Relaxed point defects in MgB2O4 (P21/c)

Each is one defect in a periodic cell, named by the atoms that it adds and removes. Nearby atoms may have rearranged, and its site needn't be the most stable one. Unless it was free, the lattice is the bulk crystal's, which may come from another functional.

O in place of one Mg atom (B32Mg15O65, charge +1, atomic moments summing to 0.9 μB), loosely relaxed in r2SCAN:
112
Lattice="7.0238 -7.374 -0.029 -7.0238 -7.374 0.029 -6.295 0 -8.5535" pbc="T T T"
O -4.719 -10.561 -8.268
O -4.525 -7.854 -8.306
O -4.67 -3.212 -8.28
O -11.58 -7.896 -8.242
O -2.927 -4.887 -7.993
O -10.007 -4.839 -7.979
O -5.236 -12.904 -7.912
O -5.211 -5.508 -7.919
Mg -6.109 -1.884 -7.662
B -4.301 -11.807 -7.559
B -4.251 -4.461 -7.615
B -8.659 -4.419 -7.584
B -1.575 -4.397 -7.596
Mg -6.242 -9.368 -7.505
Mg -10.042 -9.122 -7.387
Mg -3.157 -9.077 -7.408
B -7.85 -6.898 -7.377
B -5.131 -6.865 -7.358
B -0.819 -6.902 -7.421
B -5.126 -14.23 -7.337
O -6.488 -7.354 -7.081
O 0.535 -7.339 -7.001
O -8.173 -5.55 -6.861
O -1.606 -10.559 -6.753
O -1.729 -7.832 -6.755
O -1.032 -5.541 -6.849
O -8.644 -10.578 -6.716
O -8.739 -7.855 -6.705
O -4.267 -6.937 -6.152
O -4.32 -14.311 -6.114
O -4.198 -11.566 -6.107
O -4.148 -4.194 -6.117
O -4.885 -9.245 -5.998
O -4.949 -1.958 -5.969
O -6.467 -11.013 -5.843
O -6.503 -4.783 -5.686
Mg -2.796 -12.961 -5.507
B -7.843 -10.538 -5.47
Mg -2.783 -5.58 -5.538
B -5.091 -10.615 -5.435
B -1.325 -10.448 -5.406
B -4.625 -3.177 -5.353
B -4.331 -8.1 -5.281
B -1.65 -8.102 -5.32
Mg 0.266 -5.634 -5.306
B -8.692 -8.13 -5.248
B -4.367 -0.728 -5.246
O -6.231 -5.8 -5.12
O -0.73 -9.26 -4.974
O -7.743 -9.205 -4.893
O -2.957 -8.587 -4.906
O -3.033 -1.263 -4.906
O -1.642 -11.461 -4.563
O -1.215 -6.904 -4.576
O -1.399 -4.182 -4.575
O -8.391 -6.91 -4.544
O -4.907 -10.558 -3.993
O -5.006 -7.848 -3.978
O 1.923 -7.845 -4.029
O -4.771 -3.283 -4.004
O -3.294 -6.169 -3.666
O -3.356 -13.511 -3.633
O 1.39 -5.524 -3.647
B -1.973 -14.002 -3.307
Mg -6.556 -9.04 -3.281
B -1.931 -6.635 -3.286
B 2.344 -6.589 -3.295
O -5.577 -5.585 -3.341
Mg 0.314 -8.967 -3.22
B -4.581 -6.658 -3.217
B -1.228 -11.485 -3.141
B 1.517 -4.179 -3.09
B -1.208 -4.113 -3.129
Mg -3.474 -9.235 -3.039
B -5.488 -4.179 -3.019
Mg -3.464 -1.782 -2.957
O 0.165 -11.021 -2.914
O 0.151 -3.686 -2.729
O -1.391 -12.84 -2.584
O -1.401 -5.487 -2.556
O -1.933 -7.849 -2.47
O -2.117 -3.187 -2.451
O -2.071 -10.539 -2.436
O -1.982 -0.434 -2.429
O 2.447 -6.897 -1.859
O 2.329 -4.156 -1.856
O 1.718 -9.183 -1.753
O -4.48 -6.951 -1.778
O -4.734 -4.133 -1.78
O -5.281 -9.2 -1.706
O -6.801 -7.393 -1.552
O 0.19 -7.371 -1.564
Mg 3.821 -5.557 -1.292
B -1.179 -7.854 -1.192
B 1.543 -7.807 -1.175
Mg -3.181 -5.528 -1.224
B -1.163 -0.485 -1.222
B -5.451 -7.836 -1.142
Mg -0.121 -12.786 -1.003
B -4.701 -10.335 -0.995
B -1.994 -10.27 -0.996
B 2.276 -10.302 -0.993
Mg -0.103 -5.361 -1.012
B -2.028 -2.892 -1.006
O 3.655 -9.808 -0.653
O -1.072 -1.821 -0.651
O -3.344 -9.838 -0.631
O -1.06 -9.197 -0.633
O -1.576 -11.501 -0.273
O -1.784 -6.859 -0.287
O 5.307 -6.838 -0.309
O -1.617 -4.121 -0.269

O in place of one Mg atom (B32Mg15O65, charge -1, atomic moments summing to 0.9 μB), loosely relaxed in r2SCAN:
112
Lattice="7.0238 -7.374 -0.029 -7.0238 -7.374 0.029 -6.295 0 -8.5535" pbc="T T T"
O -4.706 -10.59 -8.309
O -4.471 -7.858 -8.29
O -4.702 -3.218 -8.291
O -11.55 -7.864 -8.248
O -9.994 -4.889 -7.964
O -5.247 -12.897 -7.935
O -5.228 -5.537 -7.913
O -2.961 -4.885 -7.935
B -4.29 -11.83 -7.585
Mg -6.182 -9.364 -7.571
B -1.603 -4.406 -7.572
B -4.313 -4.459 -7.545
B -8.622 -4.44 -7.541
Mg -6.232 -2.026 -7.494
B -5.113 -14.233 -7.354
Mg -10.172 -9.193 -7.354
B -7.831 -6.897 -7.37
B -0.827 -6.917 -7.411
Mg -3.086 -9.174 -7.326
B -5.146 -6.871 -7.323
O -6.489 -7.422 -7.129
O 0.542 -7.33 -7.017
O -8.099 -5.578 -6.83
O -1.045 -5.549 -6.844
O -8.641 -10.583 -6.705
O -1.675 -10.621 -6.716
O -8.768 -7.885 -6.717
O -1.693 -7.87 -6.748
O -4.313 -14.245 -6.116
O -4.22 -11.548 -6.136
O -4.299 -6.927 -6.114
O -4.224 -4.157 -6.11
O -4.902 -9.242 -5.997
O -6.484 -3.503 -6
O -4.844 -1.844 -6.028
O -6.469 -11.029 -5.812
Mg -2.749 -12.762 -5.534
B -7.841 -10.564 -5.47
B -0.789 -10.578 -5.52
Mg -2.888 -5.493 -5.49
B -5.165 -3.247 -5.473
B -5.088 -10.608 -5.436
B -8.742 -8.246 -5.34
B -1.615 -8.151 -5.294
B -4.306 -8.099 -5.274
Mg 0.276 -5.688 -5.324
B -4.361 -0.701 -5.289
O -7.754 -9.208 -4.905
O -0.687 -9.209 -4.92
O -2.945 -8.605 -4.939
O -3 -1.186 -4.857
O -1.213 -6.901 -4.57
O -1.418 -4.174 -4.572
O -1.405 -11.512 -4.547
O -8.371 -6.894 -4.518
O -6.982 -6.95 -4.366
O -4.845 -10.577 -4.006
O 1.932 -7.825 -4.048
O -5.011 -3.167 -4.017
O -4.904 -7.877 -3.936
O -3.341 -13.543 -3.705
O 1.406 -5.516 -3.661
O -3.251 -6.139 -3.621
O -5.499 -5.543 -3.58
Mg 0.473 -9.113 -3.295
Mg -6.541 -8.954 -3.27
B -1.895 -6.631 -3.284
B 2.34 -6.595 -3.317
B -2.068 -14.002 -3.193
B -4.587 -6.6 -3.241
B -1.202 -11.507 -3.136
Mg -3.441 -9.236 -3.082
B -5.495 -4.222 -3.062
B 1.53 -4.164 -3.107
B -1.168 -4.109 -3.133
Mg -3.498 -1.914 -3.042
O 0.178 -3.626 -2.81
O 0.161 -11.165 -2.653
O -1.316 -5.485 -2.558
O -1.476 -12.878 -2.536
O -1.929 -7.84 -2.458
O -2.09 -10.564 -2.444
O -2.084 -3.193 -2.441
O -1.993 -0.465 -2.423
O 2.459 -6.872 -1.872
O 2.317 -4.149 -1.858
O 1.78 -9.177 -1.757
O -4.535 -6.893 -1.786
O -4.637 -4.114 -1.849
O -5.277 -9.178 -1.704
O -6.826 -7.372 -1.508
O 0.212 -7.398 -1.532
B -1.167 -7.875 -1.197
B 1.579 -7.811 -1.16
Mg -3.185 -5.544 -1.231
Mg 3.783 -5.538 -1.193
B -1.167 -0.492 -1.182
B -5.453 -7.812 -1.128
Mg -0.103 -12.722 -1.04
B -4.729 -10.328 -0.987
B -2.02 -10.285 -1
B 2.331 -10.32 -1.012
B -2.009 -2.91 -0.987
Mg -0.153 -5.433 -0.923
O -3.359 -9.85 -0.616
O 3.683 -9.834 -0.625
O -1.07 -9.222 -0.641
O -1.063 -1.833 -0.626
O -1.62 -11.526 -0.27
O -1.778 -6.863 -0.292
O 5.259 -6.862 -0.296
O -1.607 -4.146 -0.267

O in place of one Mg atom (B32Mg15O65, charge -3, atomic moments summing to 0.9 μB), loosely relaxed in r2SCAN:
112
Lattice="7.0238 -7.374 -0.029 -7.0238 -7.374 0.029 -6.295 0 -8.5535" pbc="T T T"
O -4.728 -10.594 -8.321
O -4.532 -7.892 -8.3
O -4.734 -3.203 -8.307
O -11.461 -7.821 -8.223
O -2.968 -4.866 -8.071
O -9.992 -4.861 -7.993
O -5.23 -12.874 -7.894
O -5.229 -5.54 -7.931
B -4.265 -11.826 -7.567
Mg -6.192 -9.335 -7.573
B -4.291 -4.459 -7.609
B -1.642 -4.437 -7.632
B -8.624 -4.452 -7.545
Mg -6.284 -2.04 -7.47
B -7.85 -6.888 -7.353
B -0.88 -6.922 -7.411
B -5.094 -14.22 -7.337
Mg -10.147 -9.194 -7.326
Mg -3.08 -9.183 -7.323
B -5.147 -6.87 -7.336
O -6.488 -7.394 -7.091
O 0.532 -7.308 -7.038
O -1.629 -10.605 -6.75
O -8.76 -7.883 -6.755
O -8.108 -5.565 -6.838
O -1.124 -5.568 -6.836
O -8.669 -10.608 -6.747
O -1.677 -7.906 -6.719
O -4.241 -6.94 -6.157
O -4.185 -4.142 -6.164
O -4.322 -14.234 -6.091
O -4.174 -11.536 -6.125
O -4.891 -9.253 -6.019
O -6.455 -3.539 -5.987
O -4.89 -1.824 -6.048
O -6.474 -11.054 -5.88
B -7.866 -10.552 -5.521
B -5.096 -10.63 -5.473
B -0.766 -10.596 -5.534
Mg -2.893 -5.47 -5.485
B -5.129 -3.23 -5.5
Mg 0.236 -5.695 -5.351
Mg -2.736 -12.844 -5.307
B -1.59 -8.181 -5.282
B -8.713 -8.131 -5.308
B -4.257 -8.11 -5.3
B -4.342 -0.703 -5.283
O -7.736 -9.219 -4.98
O -2.911 -8.673 -4.955
O -0.639 -9.215 -4.929
O -3.008 -1.26 -4.929
O -1.386 -11.486 -4.566
O -8.488 -6.898 -4.624
O -1.219 -6.925 -4.557
O -1.435 -4.166 -4.588
O -4.937 -10.576 -4.025
O -4.826 -7.878 -3.999
O 1.967 -7.792 -4.042
O -4.937 -3.139 -4.05
O -5.46 -5.477 -3.677
O -3.556 -13.232 -3.586
O -3.257 -6.136 -3.637
O 1.179 -5.512 -3.61
Mg -6.382 -9.147 -3.472
Mg 0.561 -9.103 -3.345
B -4.64 -6.571 -3.299
B -1.929 -6.634 -3.289
B 2.29 -6.479 -3.319
B -1.135 -11.53 -3.166
O -6.932 -7.36 -3.167
B -8.237 -6.857 -3.22
Mg -3.426 -9.26 -3.078
B -5.436 -4.201 -3.126
B 1.426 -4.18 -3.094
B -1.23 -4.088 -3.138
Mg -3.435 -1.721 -3.039
O 0.1 -3.602 -2.785
O 0.204 -11.071 -2.729
O -1.292 -12.883 -2.585
O -1.367 -5.478 -2.558
O -2.152 -3.182 -2.45
O -2.096 -10.625 -2.447
O -2.004 -7.839 -2.448
O -1.988 -0.421 -2.354
O 2.227 -4.118 -1.875
O 1.802 -9.174 -1.77
O -4.628 -6.84 -1.816
O 2.36 -6.847 -1.848
O -4.661 -4.128 -1.842
O -5.339 -9.132 -1.699
O 0.161 -7.446 -1.574
Mg 3.883 -5.614 -1.565
B -1.202 -7.891 -1.207
B 1.548 -7.812 -1.178
Mg -3.202 -5.557 -1.243
Mg 0.039 -12.585 -1.058
B -5.48 -7.781 -1.09
O -6.886 -7.276 -1.136
B -1.254 -0.497 -1.087
B -4.781 -10.309 -1.004
B -2.038 -10.318 -1.013
B 2.33 -10.32 -1.024
Mg -0.152 -5.453 -0.96
B -2.029 -2.921 -0.99
O -3.386 -9.854 -0.655
O 3.668 -9.848 -0.606
O -1.108 -9.233 -0.643
O -1.096 -1.858 -0.586
O -1.588 -11.536 -0.277
O -1.769 -6.863 -0.297
O -1.614 -4.161 -0.294
O 5.084 -6.925 -0.243

O in place of one B atom (B31Mg16O65, charge +1), loosely relaxed in r2SCAN:
112
Lattice="7.0238 -7.374 -0.029 -7.0238 -7.374 0.029 -6.295 0 -8.5535" pbc="T T T"
O -4.702 -10.596 -8.302
O -4.696 -3.258 -8.302
O -4.66 -7.964 -8.249
O -11.404 -7.82 -8.233
O -5.252 -5.576 -7.951
O -2.937 -4.916 -7.967
O -5.229 -12.885 -7.9
O -9.981 -4.89 -7.913
B -4.28 -4.502 -7.584
B -8.624 -4.399 -7.562
B -1.569 -4.445 -7.57
B -4.292 -11.824 -7.538
Mg -6.291 -9.436 -7.472
B -0.866 -6.943 -7.455
Mg -6.204 -2.077 -7.493
B -5.092 -14.244 -7.392
B -7.905 -6.928 -7.38
Mg -10.119 -9.193 -7.349
Mg -3.132 -9.209 -7.327
B -5.182 -6.907 -7.347
O 0.529 -7.423 -7.112
O -6.56 -7.362 -6.968
O -1 -5.588 -6.871
O -1.624 -10.579 -6.762
O -8.054 -5.542 -6.838
O -8.639 -10.602 -6.729
O -1.779 -7.853 -6.742
O -8.844 -7.824 -6.678
O -4.406 -14.229 -6.1
O -4.204 -11.519 -6.092
O -4.392 -6.904 -6.118
O -4.239 -4.276 -6.127
O -4.723 -1.94 -6.091
O -4.921 -9.237 -6.01
O -6.458 -3.602 -5.866
O -6.483 -10.994 -5.835
Mg -2.81 -12.911 -5.598
B -7.854 -10.583 -5.47
B -0.839 -10.55 -5.524
Mg -6.556 -5.661 -5.464
Mg -2.761 -5.523 -5.541
B -5.043 -3.254 -5.472
B -5.142 -10.595 -5.439
B -1.704 -8.153 -5.299
B -4.393 -8.1 -5.27
Mg 0.613 -6.4 -5.252
B -4.456 -0.729 -5.254
B -8.745 -8.138 -5.248
O -7.797 -9.2 -4.922
O -0.781 -9.233 -4.945
O -3.034 -8.567 -4.889
O -3.052 -1.016 -4.744
O -1.418 -11.558 -4.596
O -1.251 -6.924 -4.56
O -8.26 -6.822 -4.586
O -1.468 -4.148 -4.562
O 1.597 -7.943 -4.297
O -4.949 -10.474 -3.978
O -5.121 -7.835 -4
O -4.858 -3.23 -4.026
O -3.992 -13.123 -3.722
O -3.339 -6.19 -3.726
O 1.712 -5.449 -3.714
O -5.629 -5.536 -3.629
Mg -6.617 -9.121 -3.273
Mg 0.372 -9.035 -3.304
B -1.996 -6.651 -3.306
B -4.659 -6.611 -3.291
B -1.195 -11.48 -3.183
B -8.368 -6.75 -3.222
B -1.24 -4.151 -3.152
B -5.478 -4.187 -3.098
B 1.58 -4.085 -3.058
Mg -3.531 -1.909 -3.081
Mg -3.481 -9.211 -3.034
O 0.158 -11.077 -2.761
O 0.186 -3.838 -2.728
O -1.407 -12.904 -2.611
O -1.474 -5.503 -2.558
O -1.448 -0.55 -2.554
O -2.11 -10.603 -2.467
O -1.993 -7.853 -2.452
O 3.301 -7.041 -2.489
O -2.064 -3.157 -2.451
O 2.376 -4.097 -1.866
O 1.745 -9.163 -1.763
O -4.518 -6.889 -1.85
O -4.705 -4.152 -1.829
O -5.324 -9.16 -1.684
O 0.162 -7.387 -1.566
O 2.418 -6.794 -1.514
O -6.737 -7.234 -1.265
Mg 3.956 -5.438 -1.255
B -1.221 -7.878 -1.206
Mg -3.205 -5.553 -1.202
B 1.415 -7.922 -1.101
B -5.401 -7.773 -1.095
B -1.028 -0.487 -1.114
Mg 0.048 -12.58 -1.017
B -4.721 -10.303 -0.97
B -2.019 -10.288 -1.013
B 2.318 -10.326 -1.012
Mg -0.15 -5.355 -1.017
B -1.993 -2.888 -1.003
O 3.675 -9.813 -0.662
O -1.075 -9.224 -0.652
O -3.35 -9.827 -0.633
O -1.004 -1.855 -0.613
O -1.602 -11.538 -0.299
O -1.802 -6.887 -0.27
O 5.174 -6.941 -0.346
O -1.629 -4.146 -0.288

O in place of one B atom (B31Mg16O65, charge +3), loosely relaxed in r2SCAN:
112
Lattice="7.0238 -7.374 -0.029 -7.0238 -7.374 0.029 -6.295 0 -8.5535" pbc="T T T"
O -4.699 -10.599 -8.324
O -11.524 -7.882 -8.278
O -4.503 -7.866 -8.317
O -4.631 -3.245 -8.305
O -5.218 -12.909 -7.954
O -5.229 -5.547 -7.945
O -9.962 -4.91 -7.924
O -2.91 -4.922 -7.856
B -4.284 -11.839 -7.588
B -4.272 -4.477 -7.569
B -8.609 -4.412 -7.556
Mg -6.15 -2.037 -7.566
Mg -6.304 -9.467 -7.48
B -1.531 -4.408 -7.537
B -5.103 -14.243 -7.393
Mg -10.09 -9.144 -7.399
B -7.864 -6.947 -7.376
B -5.14 -6.89 -7.375
B -0.8 -6.928 -7.398
Mg -3.082 -9.185 -7.336
O -6.507 -7.398 -7.027
O 0.565 -7.381 -7.039
O -8.031 -5.565 -6.825
O -0.943 -5.545 -6.837
O -8.553 -10.554 -6.719
O -1.655 -10.606 -6.723
O -1.726 -7.835 -6.728
O -8.791 -7.85 -6.644
O -4.294 -14.253 -6.152
O -4.228 -11.584 -6.136
O -4.368 -6.932 -6.138
O -4.261 -4.225 -6.104
O -4.787 -1.901 -6.055
O -4.924 -9.286 -6.006
O -6.469 -3.57 -5.896
Mg -2.771 -12.874 -5.613
O -6.474 -11.063 -5.639
Mg -2.84 -5.573 -5.573
B -0.834 -10.548 -5.517
B -7.884 -10.576 -5.408
B -5.064 -10.648 -5.435
Mg -6.606 -5.659 -5.403
B -5.097 -3.24 -5.444
B -4.371 -8.128 -5.288
B -1.671 -8.123 -5.294
Mg 0.316 -5.8 -5.266
B -4.405 -0.694 -5.325
B -8.731 -8.135 -5.21
O -0.751 -9.228 -4.909
O -3.001 -8.584 -4.914
O -7.825 -9.222 -4.829
O -3.088 -1.043 -4.744
O -1.357 -11.576 -4.571
O -1.571 -4.176 -4.569
O -8.292 -6.86 -4.514
O -1.251 -6.906 -4.545
O 1.543 -7.849 -4.358
O -4.69 -10.618 -3.984
O -5.111 -7.885 -4.03
O -4.923 -3.184 -4.01
O -3.928 -12.897 -3.67
O -3.357 -6.249 -3.748
O -5.612 -5.549 -3.642
Mg -6.44 -9.263 -3.356
B -2.02 -6.67 -3.305
B -4.671 -6.646 -3.307
O 0.865 -5.018 -3.311
Mg 0.312 -9.071 -3.209
B -8.522 -6.76 -3.161
B -4.829 -11.764 -3.134
B -1.179 -11.499 -3.147
O 2.806 -6.826 -3.115
B -5.475 -4.209 -3.078
B -1.389 -4.205 -3.147
Mg -3.449 -1.994 -3.055
Mg -3.412 -9.186 -3.032
O 0.056 -3.898 -2.777
O 0.177 -11.139 -2.683
O -1.475 -12.9 -2.57
O -2.057 -10.571 -2.47
O -1.951 -7.871 -2.456
O -1.576 -5.516 -2.523
O -2.031 -3.156 -2.425
O -1.854 -0.481 -2.439
O -4.556 -6.938 -1.866
O -4.64 -4.144 -1.858
O 1.794 -9.152 -1.795
O 2.536 -6.755 -1.753
O 2.53 -4.165 -1.811
O -5.305 -9.236 -1.721
O 0.219 -7.388 -1.572
O -6.811 -7.346 -1.476
B -1.196 -7.885 -1.203
B -5.463 -7.834 -1.162
Mg -3.247 -5.621 -1.183
B 1.47 -7.92 -1.126
Mg 4.009 -5.491 -1.098
B -1.116 -0.511 -1.136
Mg -0.008 -12.661 -1.035
B -4.654 -10.326 -0.988
B -1.986 -10.279 -1.017
B 2.347 -10.338 -1.017
Mg -0.151 -5.391 -1.019
B -1.989 -2.906 -0.962
O -1.02 -9.225 -0.668
O -3.308 -9.788 -0.645
O 3.687 -9.835 -0.638
O -1.032 -1.85 -0.603
O -1.599 -11.526 -0.281
O -1.786 -6.911 -0.266
O 5.263 -6.893 -0.283
O -1.587 -4.14 -0.255

O in place of one B atom (B31Mg16O65, charge -1), loosely relaxed in r2SCAN:
112
Lattice="7.0238 -7.374 -0.029 -7.0238 -7.374 0.029 -6.295 0 -8.5535" pbc="T T T"
O -4.738 -10.616 -8.311
O -11.449 -7.841 -8.251
O -4.694 -3.258 -8.326
O -4.68 -7.992 -8.217
O -5.206 -5.592 -8.03
O -2.923 -4.907 -7.995
O -5.243 -12.916 -7.91
O -10.009 -4.896 -7.932
B -4.311 -11.836 -7.558
B -4.279 -4.516 -7.615
B -8.645 -4.413 -7.562
B -1.57 -4.437 -7.562
Mg -6.242 -9.405 -7.482
Mg -6.211 -2.105 -7.521
B -5.101 -14.257 -7.377
Mg -10.105 -9.199 -7.375
B -7.904 -6.917 -7.374
B -0.831 -6.915 -7.42
Mg -3.128 -9.201 -7.305
B -5.176 -6.877 -7.342
O 0.543 -7.419 -7.073
O -6.547 -7.307 -6.92
O -8.109 -5.551 -6.812
O -1 -5.566 -6.835
O -8.685 -10.601 -6.714
O -1.656 -10.596 -6.73
O -1.752 -7.852 -6.745
O -8.831 -7.842 -6.68
O -4.252 -4.298 -6.162
O -4.706 -1.985 -6.165
O -4.378 -14.255 -6.1
O -4.242 -11.548 -6.107
O -4.342 -6.887 -6.134
O -4.868 -9.216 -6.023
O -6.506 -10.873 -5.913
O -6.473 -3.609 -5.855
Mg -2.869 -12.906 -5.51
B -5.151 -10.578 -5.459
B -7.866 -10.534 -5.465
B -0.854 -10.55 -5.509
Mg -2.741 -5.465 -5.501
B -5.037 -3.276 -5.491
B -4.369 -8.068 -5.276
B -1.698 -8.142 -5.291
Mg -6.736 -5.672 -5.329
B -4.485 -0.794 -5.305
B -8.77 -8.118 -5.235
Mg 0.65 -6.357 -5.117
O -7.816 -9.163 -4.884
O -0.816 -9.244 -4.919
O -3.027 -8.533 -4.869
O -3.089 -1.07 -4.776
O -1.407 -11.584 -4.576
O -1.249 -6.917 -4.568
O -8.335 -6.84 -4.547
O -1.47 -4.09 -4.546
O 1.492 -8.038 -4.445
O -4.783 -3.245 -4.059
O -4.932 -10.494 -4.029
O -5.097 -7.795 -4.005
O -3.299 -6.141 -3.677
O -5.6 -5.51 -3.632
O 1.217 -5.377 -3.608
Mg 0.327 -8.977 -3.26
B -4.635 -6.573 -3.276
B -1.936 -6.616 -3.294
B -1.752 -14.047 -3.205
O -3.231 -13.541 -3.238
B -1.126 -11.49 -3.157
Mg -6.64 -8.969 -3.225
B 1.444 -4.112 -3.198
B -5.447 -4.155 -3.112
B -1.224 -4.065 -3.124
Mg -3.484 -1.893 -3.054
Mg -3.482 -9.247 -3.049
O 2.867 -7.173 -2.878
O 0.205 -10.984 -2.838
O 0.095 -3.534 -2.723
O -1.21 -12.866 -2.566
O -1.369 -5.479 -2.557
O -2.088 -10.619 -2.455
O -1.944 -7.838 -2.452
O -1.723 -0.523 -2.471
O -2.167 -3.202 -2.401
O 2.271 -4.136 -1.878
O 1.768 -9.179 -1.761
O -4.514 -6.855 -1.83
O -4.7 -4.145 -1.835
O -5.227 -9.156 -1.72
O 0.225 -7.419 -1.578
Mg 0.416 -5.397 -1.515
O -6.749 -7.365 -1.431
O 2.592 -6.919 -1.441
Mg 3.912 -5.378 -1.297
B -1.189 -7.859 -1.187
Mg -3.1 -5.521 -1.217
B 1.513 -7.916 -1.076
B -5.386 -7.793 -1.123
B -1.091 -0.51 -1.145
Mg -0.032 -12.734 -0.975
B -4.726 -10.334 -1.004
B -1.991 -10.292 -1.003
B 2.309 -10.341 -1.006
B -2.035 -2.922 -0.96
O -3.334 -9.869 -0.64
O 3.646 -9.829 -0.596
O -1.049 -9.223 -0.649
O -1.06 -1.852 -0.594
O -1.575 -11.524 -0.273
O -1.812 -6.933 -0.252
O 5.285 -6.868 -0.317
O -1.647 -4.149 -0.257

O in place of one B atom (B31Mg16O65, charge -3), loosely relaxed in r2SCAN:
112
Lattice="7.0238 -7.374 -0.029 -7.0238 -7.374 0.029 -6.295 0 -8.5535" pbc="T T T"
O -4.687 -10.58 -8.252
O -11.563 -7.839 -8.269
O -4.431 -7.821 -8.273
O -4.695 -3.232 -8.079
O -5.225 -12.875 -7.902
O -9.953 -4.896 -7.896
O -2.927 -4.907 -7.853
O -5.232 -5.536 -7.821
Mg -6.032 -1.94 -7.722
Mg -10.206 -9.263 -7.568
B -1.572 -4.387 -7.596
B -4.271 -11.821 -7.539
B -8.578 -4.394 -7.539
B -4.303 -4.39 -7.476
B -5.114 -14.244 -7.383
Mg -6.272 -9.425 -7.439
B -7.851 -6.929 -7.388
B -0.859 -6.944 -7.411
Mg -3.106 -9.173 -7.282
B -5.083 -6.876 -7.33
O 0.517 -7.359 -7.064
O -6.485 -7.388 -6.986
O -0.986 -5.551 -6.871
O -8.604 -10.544 -6.763
O -8.015 -5.546 -6.82
O -1.586 -10.589 -6.72
O -1.738 -7.861 -6.7
O -8.799 -7.826 -6.73
O -4.381 -14.27 -6.11
O -4.207 -11.557 -6.088
O -4.295 -6.936 -6.098
O -4.903 -9.269 -5.971
O -4.211 -4.224 -5.985
O -4.94 -1.876 -5.972
O -6.496 -11.068 -5.807
O -6.467 -3.71 -5.7
Mg -2.796 -12.88 -5.541
B -7.91 -10.562 -5.489
B -0.788 -10.559 -5.46
Mg 0.385 -5.824 -5.471
Mg -2.828 -5.542 -5.535
B -5.117 -10.631 -5.404
B -5.096 -3.243 -5.384
B -8.708 -8.132 -5.296
Mg -6.645 -5.727 -5.306
B -4.374 -0.751 -5.273
B -1.663 -8.158 -5.247
B -4.311 -8.125 -5.212
O -7.744 -9.204 -4.971
O -0.696 -9.216 -4.9
O -2.983 -8.6 -4.861
O -2.995 -1.193 -4.899
O -1.219 -6.88 -4.591
O -1.615 -4.122 -4.631
O -1.432 -11.545 -4.544
O -8.237 -6.897 -4.549
O -4.975 -10.603 -3.976
O 1.956 -7.866 -4.016
O -5.105 -7.783 -4.042
O -4.856 -3.178 -3.945
O -3.316 -13.597 -3.78
O 1.374 -5.59 -3.808
O -3.266 -6.221 -3.657
O -5.525 -5.512 -3.637
Mg -6.532 -9.073 -3.379
B 2.381 -6.609 -3.352
B -1.974 -13.992 -3.314
B -4.611 -6.615 -3.266
B -1.881 -6.637 -3.284
B 1.29 -4.255 -3.226
B -1.345 -4.094 -3.201
B -1.205 -11.502 -3.116
B -5.425 -4.183 -3.054
Mg -3.553 -1.802 -3.066
Mg 0.102 -9.096 -3.023
O -0.012 -3.632 -3.023
O 0.222 -11.169 -2.699
O -1.408 -5.442 -2.561
O -1.471 -12.844 -2.546
O -1.875 -10.414 -2.468
O -1.717 -7.809 -2.46
O -1.959 -0.442 -2.468
Mg -3.778 -9.718 -2.448
O -2.205 -3.168 -2.446
O -3.898 -11.632 -1.947
O 2.537 -6.903 -1.898
O 1.685 -4.345 -1.866
O -5.481 -9.021 -1.796
O -4.577 -6.823 -1.818
O -4.668 -4.14 -1.771
O 1.744 -9.16 -1.724
O 0.307 -7.206 -1.459
O -6.9 -7.185 -1.379
B -5.532 -7.786 -1.211
B -1.034 -7.775 -1.172
B 1.619 -7.761 -1.157
Mg -3.161 -5.564 -1.212
B -1.182 -0.451 -1.212
Mg -0.015 -12.588 -1.07
Mg 3.883 -5.708 -1.067
B 2.316 -10.296 -0.982
B -1.867 -10.128 -0.981
Mg 0.065 -5.19 -0.975
B -2.038 -2.874 -1.008
O -3.035 -9.513 -0.65
O -0.749 -9.149 -0.697
O -1.063 -1.82 -0.693
O 3.666 -9.817 -0.579
O -1.537 -11.458 -0.256
O 5.134 -6.958 -0.262
O -1.745 -6.863 -0.264
O -1.603 -4.121 -0.281
